Relaxed surfaces of CaNiO3 (Cmcm)

Miller indices refer to the conventional cell with roughly a = 2.9 Å, b = 9.6 Å, c = 7.0 Å. A slab's termination, or an adsorbate's site, needn't be the most stable one. Unless it was free, the lattice is the bulk crystal's, which may come from another functional.

A (112) slab (20 Ca, 20 Ni and 60 O atoms), relaxed in r2SCAN:
100
Lattice="9.6303 0 0 3.414 9.3961 0 0 0 25.8493" pbc="T T F"
O 2.219 5.35 7.241
O 5.889 2.151 7.38
O 7.672 6.674 7.363
O 4.371 8.335 7.538
Ca 11.942 7.564 7.598
O 7.019 1.35 7.729
Ca 10.302 3.764 7.82
O 8.776 5.877 7.806
Ni 1.262 0.32 8.595
Ni 7.028 2.896 8.691
Ca 5.723 6.666 8.685
Ni 8.754 7.468 8.705
Ni 2.988 5.051 8.797
Ca 4.086 1.787 8.871
O 1.789 2.084 8.874
O 6.577 4.599 9.229
O 8.363 9.186 9.195
O 8.738 2.932 9.269
O 10.44 7.53 9.31
O 3.207 6.754 9.536
O 9.405 0.402 9.595
O 5.812 8.753 9.596
O 4.094 4.019 9.671
O 11.013 4.905 9.728
Ca 7.1 0.248 10.079
O 5.915 2.394 10.151
Ca 8.704 4.997 10.204
O 7.533 7.079 10.18
Ni 9.532 1.909 10.666
Ni 11.313 6.533 10.704
Ni 7.348 8.856 10.748
Ni 5.599 4.159 10.769
Ca 2.455 3.232 11.155
Ca 4.255 8.022 11.171
O 3.651 1.234 11.28
O 5.302 5.912 11.365
O 8.992 8.907 11.643
O 9.715 3.461 11.699
O 7.231 4.217 11.697
O 11.468 8.123 11.697
O 1.032 0.869 11.774
O 8.074 1.632 11.865
O 2.681 5.459 11.879
O 9.806 6.339 11.857
O 4.554 3.772 12.303
O 6.295 8.505 12.287
Ca 5.732 1.666 12.389
Ca 7.384 6.352 12.444
Ni 2.608 0.887 12.879
Ni 8.254 3.213 12.892
Ni 4.268 5.54 12.904
Ni 9.96 7.911 12.891
Ca 9.123 0.074 13.339
Ca 10.775 4.761 13.395
O 2.323 2.654 13.48
O 3.995 7.317 13.496
O 6.701 0.088 13.925
O 4.196 0.967 13.905
O 8.433 4.794 13.92
O 5.845 5.557 14.01
O 9.276 2.21 14.086
O 6.792 2.966 14.085
O 10.929 6.916 14.139
O 8.453 7.7 14.086
O 1.574 0.514 14.419
O 3.225 5.192 14.503
Ca 4.421 3.194 14.628
Ca 6.036 7.8 14.612
Ni 1.278 2.268 15.014
Ni 2.942 6.967 15.035
Ni 6.975 4.518 15.118
Ni 8.608 9.29 15.078
Ca 7.804 1.43 15.579
O 10.592 4.033 15.633
O 12.388 8.743 15.603
Ca 9.406 6.18 15.704
O 5.494 1.521 16.054
O 2.783 2.407 16.113
O 7.103 6.024 16.19
O 4.477 7.069 16.187
O 7.084 9.068 16.246
O 7.768 3.493 16.514
O 9.482 8.293 16.474
O 9.93 1.828 16.554
O 11.558 6.637 16.588
O 5.087 4.342 16.909
Ca 2.791 4.64 16.912
Ni 3.889 1.375 16.985
Ni 9.479 3.53 17.092
Ni 11.167 8.355 17.078
Ca 4.568 9.157 17.096
Ni 5.614 6.107 17.188
O 7.732 0.549 17.977
Ca 6.205 2.661 17.963
O 9.487 5.076 18.054
O 5.918 7.489 18.244
Ca 7.978 8.256 18.185
O 10.618 4.276 18.403
O 12.25 9.149 18.42
O 4.658 1.074 18.541

A (112) slab (20 Ca, 20 Ni and 60 O atoms), relaxed in r2SCAN:
100
Lattice="9.6303 0 0 3.414 9.3961 0 0 0 25.8493" pbc="T T F"
O 2.212 5.356 7.239
O 5.771 2.166 7.426
O 7.678 6.661 7.36
O 4.375 8.376 7.547
Ca 11.953 7.581 7.611
O 6.914 1.361 7.716
Ca 10.248 3.844 7.845
O 8.774 5.861 7.813
Ni 1.208 0.327 8.651
Ni 6.958 2.902 8.683
Ca 5.734 6.696 8.683
Ni 8.759 7.463 8.7
Ni 2.986 5.053 8.794
Ca 3.996 1.749 8.969
O 1.528 2.086 9.247
O 8.681 2.957 9.235
O 6.537 4.609 9.233
O 8.359 9.179 9.196
O 10.442 7.531 9.304
O 3.213 6.762 9.541
O 9.307 0.387 9.565
O 5.841 8.791 9.589
O 4.058 4 9.685
O 11.006 4.918 9.736
Ca 7.074 0.251 10.071
O 5.881 2.392 10.163
Ca 8.674 5.004 10.212
O 7.523 7.07 10.192
Ni 9.579 1.926 10.601
Ni 11.311 6.54 10.705
Ni 5.578 4.159 10.776
Ni 7.352 8.843 10.752
Ca 2.456 3.261 11.203
Ca 4.261 8.013 11.17
O 3.657 1.232 11.291
O 5.297 5.912 11.377
O 8.995 8.905 11.65
O 9.724 3.471 11.68
O 7.222 4.215 11.708
O 11.464 8.127 11.695
O 1.017 0.849 11.769
O 8.131 1.657 11.787
O 2.681 5.474 11.892
O 9.799 6.339 11.857
O 4.555 3.774 12.312
O 6.293 8.499 12.289
Ca 5.75 1.658 12.389
Ca 7.386 6.347 12.461
Ni 2.608 0.881 12.867
Ni 8.254 3.213 12.892
Ni 4.268 5.545 12.917
Ni 9.96 7.911 12.891
Ca 9.12 0.079 13.322
Ca 10.757 4.769 13.394
O 2.321 2.652 13.471
O 3.997 7.323 13.493
O 6.708 0.088 13.926
O 4.196 0.952 13.891
O 8.377 4.769 13.997
O 5.86 5.577 14.015
O 9.286 2.211 14.076
O 6.783 2.955 14.104
O 10.925 6.918 14.133
O 8.457 7.696 14.088
O 1.58 0.515 14.407
O 3.219 5.194 14.492
Ca 4.42 3.165 14.581
Ca 6.029 7.809 14.613
Ni 1.299 2.267 15.007
Ni 2.938 6.979 15.03
Ni 8.61 9.282 15.078
Ni 6.928 4.501 15.183
Ca 7.833 1.423 15.571
O 10.627 4.035 15.62
O 12.398 8.752 15.591
Ca 9.433 6.176 15.711
O 5.501 1.509 16.046
O 2.819 2.427 16.099
O 7.201 6.039 16.22
O 4.448 7.031 16.194
O 7.078 9.06 16.241
O 7.826 3.469 16.548
O 5.348 4.34 16.537
O 9.479 8.292 16.479
O 9.97 1.818 16.55
O 11.561 6.643 16.587
Ca 2.88 4.678 16.814
Ni 3.891 1.373 16.989
Ni 9.549 3.524 17.1
Ni 5.668 6.099 17.132
Ni 11.162 8.359 17.083
Ca 4.557 9.127 17.098
Ca 6.259 2.582 17.937
O 7.734 0.566 17.97
O 9.591 5.066 18.067
O 5.913 7.448 18.235
Ca 7.967 8.239 18.171
O 10.735 4.261 18.357
O 12.244 9.162 18.423
O 4.665 1.068 18.543

A (130) slab (10 Ca, 10 Ni and 30 O atoms), relaxed in r2SCAN:
50
Lattice="6.4868 0 0 0 7.1179 0 0 0 24.6912" pbc="T T F"
Ca 1.795 1.779 7.536
O 4.107 1.779 7.588
O 6.272 0.293 7.864
O 6.272 3.266 7.864
Ni 4.497 0.048 8.167
Ni 4.497 3.511 8.167
O 2.632 3.822 8.328
Ca 0.869 5.338 8.305
O 4.994 5.338 8.281
O 2.632 6.855 8.328
Ca 6.295 1.779 9.679
O 2.084 1.779 9.759
O 4.363 0.304 9.959
O 4.363 3.255 9.959
Ni 2.509 3.56 10.21
Ni 2.509 7.117 10.21
O 0.689 3.875 10.465
O 0.689 6.802 10.465
O 3.025 5.338 10.57
Ca 5.345 5.338 10.633
O 0.09 1.779 11.938
Ca 4.295 1.779 11.876
O 2.408 0.31 12.097
O 2.408 3.249 12.097
Ni 0.558 0 12.346
Ni 0.558 3.559 12.346
O 5.194 3.869 12.595
O 5.194 6.807 12.595
O 1.026 5.338 12.753
Ca 3.307 5.338 12.815
Ca 2.258 1.779 14.059
O 4.577 1.779 14.121
O 0.426 0.316 14.226
O 0.426 3.243 14.226
Ni 5.094 0.001 14.481
Ni 5.094 3.558 14.481
O 3.239 3.863 14.732
O 3.239 6.814 14.732
O 5.518 5.338 14.933
Ca 1.308 5.338 15.012
O 4.97 0.263 16.363
Ca 0.247 1.779 16.387
O 2.609 1.779 16.411
O 4.97 3.296 16.363
Ni 3.105 3.607 16.524
Ni 3.105 7.07 16.524
O 1.331 3.852 16.827
O 1.331 6.825 16.827
O 3.496 5.338 17.104
Ca 5.807 5.338 17.156

A (131) slab (20 Ca, 20 Ni and 60 O atoms), relaxed in r2SCAN with the first 40 atoms held:
100
Lattice="7.6948 0 0 -3.3321 12.5384 0 0 0 25.3962" pbc="T T F"
Ni 1.071 4.374 10.78
Ni -0.595 10.644 10.78
O 0.8 6.226 11.136
O -0.866 12.495 11.136
O 5.203 3.549 11.634
O 3.537 9.819 11.634
O 2.717 4.335 11.701
O 1.051 10.604 11.701
Ca 3.272 2.128 11.8
Ca 7.119 2.102 11.822
Ni 4.363 5.249 11.811
Ca 1.606 8.397 11.8
Ca 5.453 8.371 11.822
Ni 2.697 11.518 11.811
O 6.009 6.164 11.922
O 4.343 12.433 11.922
O 5.189 0.68 11.989
O 3.523 6.949 11.989
O 0.231 4.273 12.486
O -1.435 10.542 12.486
Ni -0.04 6.124 12.842
Ni -1.706 12.393 12.842
O 1.355 1.706 13.198
O -0.311 7.975 13.198
O 4.092 5.299 13.696
O 2.426 11.568 13.696
O 1.606 6.085 13.762
O -0.06 12.354 13.762
Ni 4.918 0.73 13.873
Ca 2.161 3.877 13.862
Ca 6.009 3.851 13.884
Ni 3.252 6.999 13.873
Ca 0.495 10.147 13.862
Ca 4.343 10.121 13.884
O 6.564 1.644 13.984
O 4.898 7.913 13.984
O 4.078 2.43 14.051
O 2.412 8.699 14.051
O -0.88 6.023 14.548
O -2.546 12.292 14.548
O 0.743 2.698 7.435
O -0.923 8.967 7.435
O 7.175 0.146 7.614
O 5.509 6.415 7.614
Ca 0.005 4.932 7.689
Ca -1.661 11.202 7.689
Ca 4.074 4.639 7.829
Ca 2.408 10.909 7.829
Ni 6.878 1.893 7.863
O 5.89 3.475 7.864
Ni 5.212 8.162 7.863
O 4.224 9.744 7.864
O 2.352 0.804 8.406
O 0.686 7.073 8.406
Ni 2.075 2.603 8.685
Ni 0.409 8.873 8.685
O 1.948 4.517 8.927
O 0.282 10.786 8.927
O 3.854 2.59 9.441
O 2.188 8.859 9.441
O 6.251 1.763 9.599
O 4.585 8.032 9.599
Ca 4.293 0.363 9.694
Ca 2.627 6.632 9.694
Ca 0.536 0.314 9.799
Ni 5.506 3.492 9.777
O -0.523 4.372 9.82
Ca -1.13 6.583 9.799
Ni 3.84 9.762 9.777
O -2.189 10.642 9.82
O 4.641 5.185 9.928
O 2.974 11.454 9.928
O 1.311 2.54 10.46
O -0.355 8.81 10.46
Ni 0.534 1.575 14.886
Ni -1.132 7.844 14.886
O 0.247 3.417 15.16
O -1.419 9.687 15.16
O 4.619 0.774 15.754
Ni 3.77 2.467 15.819
O 2.953 7.043 15.754
Ni 2.104 8.736 15.819
O 2.157 1.649 15.898
O 0.491 7.918 15.898
O 3.011 4.118 16.011
Ca 1.03 5.72 16.005
O 1.345 10.387 16.011
Ca -0.636 11.989 16.005
O 5.345 3.461 16.111
O 3.679 9.73 16.111
Ca 4.74 5.68 16.234
Ca 3.074 11.95 16.234
O -0.288 1.436 16.544
O -1.954 7.706 16.544
Ni -0.679 3.161 16.737
Ni -2.345 9.43 16.737
O -0.762 4.852 17.528
O -2.428 11.121 17.528
O -0.969 3.78 18.415
O -2.636 10.049 18.415

A (132) slab (12 Ca, 12 Ni and 36 O atoms), relaxed in r2SCAN with the first 25 atoms held:
60
Lattice="6.4868 0 0 -2.5342 8.3203 0 0 0 25.7589" pbc="T T F"
Ca 0.76 3.178 10.804
O 4.393 0.694 10.877
O -0.118 5.381 11.196
Ni 2.534 0.813 11.275
Ni 4.51 4.974 11.275
O 2.652 4.566 11.354
O 0.676 0.933 11.672
Ca 1.774 6.769 11.745
O 4.05 6.715 11.835
O 2.995 2.117 12.558
Ca 5.271 2.063 12.647
O -0.118 7.899 12.72
O 4.393 4.266 13.039
Ni 2.534 3.858 13.118
Ni -1.976 8.018 13.118
O 0.676 3.451 13.197
O 2.652 8.137 13.515
Ca -0.203 5.653 13.588
O 2.073 5.599 13.677
O 1.019 1.001 14.401
Ca 3.295 0.947 14.49
O 4.393 6.784 14.563
O 2.416 3.15 14.882
Ni 0.558 2.743 14.961
Ni 2.534 6.903 14.961
O 0.171 6.826 7.707
O 3.621 7.559 7.675
Ca 1.662 0.57 7.9
O 4.21 2.999 7.869
Ni 1.915 7.432 7.865
O 3.908 0.747 7.994
Ni -0.658 3.54 8.2
O 0.707 4.419 8.78
O -0.291 1.903 8.887
Ca 2.915 4.457 8.956
Ni 4.337 1.896 9.395
Ni 0.036 6.112 9.438
O 1.878 6.518 9.403
O 4.705 5.655 9.504
O 2.53 2.034 9.802
O -0.429 7.874 9.93
Ca 3.805 7.913 9.966
O 4.932 3.25 10.647
O 5.187 2.347 15.02
O 0.685 7.013 15.316
O 0.058 4.475 15.546
Ca 4.309 4.538 15.57
Ca -1.224 8.218 16.312
O 2.407 5.595 16.358
O 2.942 8.138 16.436
Ni 4.99 1.665 16.687
O 0.381 2.054 16.727
Ni 0.599 5.761 16.738
O 3.241 1.182 16.796
O -1.156 6.177 17.236
Ca 2.242 3.123 17.394
O 4.512 3.214 17.414
Ca 3.345 6.518 18.111
O 0.871 5.397 18.5
O 2.068 4.848 18.959
